Relaxed surfaces of Ni31Si12 (P321)

Miller indices refer to the conventional cell with roughly a = 6.6 Å, c = 12.2 Å. A slab's termination, or an adsorbate's site, needn't be the most stable one. Unless it was free, the lattice is the bulk crystal's, which may come from another functional.

A (0001) slab (Ni31Si12), relaxed in RPBE with the first 17 atoms held:
43
Lattice="6.7234 0 0 -3.3617 5.8227 0 0 0 25.1598" pbc="T T F"
Ni -0.971 2.08 10.598
Ni 2.046 3.942 10.598
Ni -1.075 5.623 10.598
Si 0 0 10.761
Si 3.362 1.941 10.971
Si 0 3.882 11.568
Ni 4.597 0.215 11.926
Ni 1.25 1.734 11.926
Ni 4.238 3.874 11.926
Ni 0 0 13.182
Ni -0.845 2.415 13.205
Ni 1.693 3.883 13.205
Ni -0.848 5.347 13.205
Ni 3.362 1.941 13.471
Si 4.582 0 14.384
Si 1.071 1.855 14.384
Si -2.291 3.968 14.384
Ni 0.745 2.493 7.054
Ni -1.576 3.931 7.054
Ni 0.83 5.222 7.054
Ni 3.362 1.941 7.555
Si 2.301 0.003 8.165
Si 5.57 1.991 8.165
Si 2.214 3.828 8.165
Ni 0 0 8.289
Ni 0 3.882 9.098
Ni 4.434 0.353 9.357
Ni 1.451 1.806 9.357
Ni 4.2 3.664 9.357
Ni 0 3.882 15.292
Ni 2.53 0.491 15.55
Ni 5.033 1.946 15.55
Ni 2.521 3.386 15.55
Ni 0 0 15.573
Ni 0.939 1.932 16.91
Ni -2.158 4.043 16.91
Ni 1.219 5.67 16.91
Si 3.362 1.941 17.266
Si 0 3.882 17.716
Si 0 0 17.923
Ni 2.302 0.093 18.098
Ni 5.492 1.947 18.098
Ni 2.291 3.783 18.098

A (0001) slab with C added as an adsorbate (CNi31Si12), relaxed in RPBE with the first 31 atoms held:
44
Lattice="6.7234 0 0 -3.3617 5.8227 0 0 0 25.1598" pbc="T T F"
Ni 2.302 0.093 5.812
Ni 5.492 1.947 5.812
Ni 2.291 3.783 5.812
Si 0 0 5.987
Si 0 3.882 6.193
Si 3.362 1.941 6.644
Ni 0.939 1.932 7
Ni -2.158 4.043 7
Ni 1.219 5.67 7
Ni 0 0 8.337
Ni 2.53 0.491 8.36
Ni 5.033 1.946 8.36
Ni 2.521 3.386 8.36
Ni 0 3.882 8.618
Si 4.582 0 9.526
Si 1.071 1.855 9.526
Si -2.291 3.968 9.526
Ni 3.362 1.941 10.439
Ni 0 0 10.728
Ni -0.845 2.415 10.705
Ni 1.693 3.883 10.705
Ni -0.848 5.347 10.705
Ni 4.597 0.215 11.984
Ni 1.25 1.734 11.984
Ni 4.238 3.874 11.984
Si 0 3.882 12.342
Si 3.362 1.941 12.939
Si 0 0 13.149
Ni -0.971 2.08 13.312
Ni 2.046 3.942 13.312
Ni -1.075 5.623 13.312
Ni 4.401 0.351 14.509
Ni 1.419 1.792 14.527
Ni 4.231 3.669 14.671
Ni 0.007 3.876 14.74
Ni 3.32 5.775 15.588
Si 5.541 1.943 15.771
Si 2.123 3.799 15.785
Si -1.097 5.804 15.764
Ni 3.329 1.941 16.3
Ni 0.822 2.084 16.903
Ni 0.977 5.503 16.877
Ni -1.048 3.874 17.027
C 0.749 3.8 17.461

A (0001) slab (Ni31Si12), relaxed in RPBE with the first 31 atoms held:
43
Lattice="6.7234 0 0 -3.3617 5.8227 0 0 0 25.1598" pbc="T T F"
Ni 2.302 0.093 5.812
Ni 5.492 1.947 5.812
Ni 2.291 3.783 5.812
Si 0 0 5.987
Si 0 3.882 6.193
Si 3.362 1.941 6.644
Ni 0.939 1.932 7
Ni -2.158 4.043 7
Ni 1.219 5.67 7
Ni 0 0 8.337
Ni 2.53 0.491 8.36
Ni 5.033 1.946 8.36
Ni 2.521 3.386 8.36
Ni 0 3.882 8.618
Si 4.582 0 9.526
Si 1.071 1.855 9.526
Si -2.291 3.968 9.526
Ni 3.362 1.941 10.439
Ni 0 0 10.728
Ni -0.845 2.415 10.705
Ni 1.693 3.883 10.705
Ni -0.848 5.347 10.705
Ni 4.597 0.215 11.984
Ni 1.25 1.734 11.984
Ni 4.238 3.874 11.984
Si 0 3.882 12.342
Si 3.362 1.941 12.939
Si 0 0 13.149
Ni -0.971 2.08 13.312
Ni 2.046 3.942 13.312
Ni -1.075 5.623 13.312
Ni 4.433 0.356 14.55
Ni 4.198 3.663 14.549
Ni 1.466 1.812 14.551
Ni 0.003 3.884 14.815
Ni 0.004 0.006 15.61
Si 2.304 0.009 15.749
Si 5.57 1.994 15.739
Si 2.222 3.831 15.755
Ni 3.368 1.941 16.362
Ni 0.748 2.485 16.849
Ni -1.585 3.934 16.85
Ni 0.836 5.233 16.853

A (0001) slab with O added as an adsorbate (Ni31OSi12), relaxed in RPBE with the first 31 atoms held:
44
Lattice="6.7234 0 0 -3.3617 5.8227 0 0 0 25.1598" pbc="T T F"
Ni 2.302 0.093 5.812
Ni 5.492 1.947 5.812
Ni 2.291 3.783 5.812
Si 0 0 5.987
Si 0 3.882 6.193
Si 3.362 1.941 6.644
Ni 0.939 1.932 7
Ni -2.158 4.043 7
Ni 1.219 5.67 7
Ni 0 0 8.337
Ni 2.53 0.491 8.36
Ni 5.033 1.946 8.36
Ni 2.521 3.386 8.36
Ni 0 3.882 8.618
Si 4.582 0 9.526
Si 1.071 1.855 9.526
Si -2.291 3.968 9.526
Ni 3.362 1.941 10.439
Ni 0 0 10.728
Ni -0.845 2.415 10.705
Ni 1.693 3.883 10.705
Ni -0.848 5.347 10.705
Ni 4.597 0.215 11.984
Ni 1.25 1.734 11.984
Ni 4.238 3.874 11.984
Si 0 3.882 12.342
Si 3.362 1.941 12.939
Si 0 0 13.149
Ni -0.971 2.08 13.312
Ni 2.046 3.942 13.312
Ni -1.075 5.623 13.312
Ni 4.537 0.273 14.614
Ni 1.33 1.757 14.614
Ni 4.219 3.793 14.614
Ni 0 3.882 14.753
Si -1.111 2.011 15.67
Si 2.175 3.855 15.67
Si -1.064 5.779 15.67
Ni 0 0 15.933
Ni 3.362 1.941 16.223
Ni 0.723 2.593 16.978
Ni -1.478 3.9 16.978
Ni 0.754 5.152 16.978
O 0 3.882 18.132

A (0001) slab with O added as an adsorbate (Ni31OSi12), relaxed in RPBE with the first 31 atoms held:
44
Lattice="6.7234 0 0 -3.3617 5.8227 0 0 0 25.1598" pbc="T T F"
Ni 2.302 0.093 5.812
Ni 5.492 1.947 5.812
Ni 2.291 3.783 5.812
Si 0 0 5.987
Si 0 3.882 6.193
Si 3.362 1.941 6.644
Ni 0.939 1.932 7
Ni -2.158 4.043 7
Ni 1.219 5.67 7
Ni 0 0 8.337
Ni 2.53 0.491 8.36
Ni 5.033 1.946 8.36
Ni 2.521 3.386 8.36
Ni 0 3.882 8.618
Si 4.582 0 9.526
Si 1.071 1.855 9.526
Si -2.291 3.968 9.526
Ni 3.362 1.941 10.439
Ni 0 0 10.728
Ni -0.845 2.415 10.705
Ni 1.693 3.883 10.705
Ni -0.848 5.347 10.705
Ni 4.597 0.215 11.984
Ni 1.25 1.734 11.984
Ni 4.238 3.874 11.984
Si 0 3.882 12.342
Si 3.362 1.941 12.939
Si 0 0 13.149
Ni -0.971 2.08 13.312
Ni 2.046 3.942 13.312
Ni -1.075 5.623 13.312
Ni 4.35 0.416 14.531
Ni 1.48 1.801 14.586
Ni 4.2 3.593 14.585
Ni 0.01 3.911 14.862
Ni 3.34 5.812 15.527
Si 5.581 1.968 15.746
Si 2.245 3.799 15.768
Si -1.098 5.789 15.766
Ni 3.388 1.984 16.553
Ni 1.099 5.388 16.823
Ni 0.731 2.52 16.879
Ni -1.596 3.843 16.904
O 2.736 0.313 17.41
